Relaxed structures: Fm-3m Pt(110) on Pmc21 ScAlN2(110) [wurtzite (10-10)]

3 cells of Pt(110) on 1 of ScAlN2(110), with [1-1-2] along [001]; the film is strained by +2.4% and −0.5% in the plane and −0.9% along its normal. The learned potential PET-MAD placed the film on the substrate, for up to three pairs of terminations. DFT then relaxed up to 6 Å on each side of the interface, with the rest of the substrate held and the rest of the film rigid, and the same atoms of each slab alone.

The strained slab of Fm-3m Pt(110) alone (Pt27), relaxed in r2SCAN+rVV10:
27
Lattice="4.9339 0 0 0 6.7844 0 0 0 24" pbc="T T F"
Pt 4.387 1.287 6.664
Pt 1.097 3.548 6.664
Pt 2.741 5.809 6.664
Pt 1.907 1.281 7.787
Pt 3.55 3.542 7.788
Pt 0.261 5.803 7.787
Pt 4.332 1.259 9.313
Pt 1.043 3.521 9.313
Pt 2.688 5.782 9.313
Pt 1.854 1.254 10.612
Pt 3.499 3.516 10.613
Pt 0.209 5.777 10.612
Pt 4.322 1.258 12.008
Pt 1.033 3.52 12.008
Pt 2.678 5.781 12.008
Pt 1.857 1.259 13.357
Pt 3.502 3.521 13.357
Pt 0.213 5.782 13.357
Pt 4.327 1.26 14.718
Pt 1.038 3.522 14.718
Pt 2.682 5.783 14.718
Pt 1.864 1.258 16.223
Pt 3.508 3.52 16.223
Pt 0.219 5.781 16.223
Pt 4.333 1.259 17.364
Pt 1.043 3.521 17.364
Pt 2.688 5.782 17.364
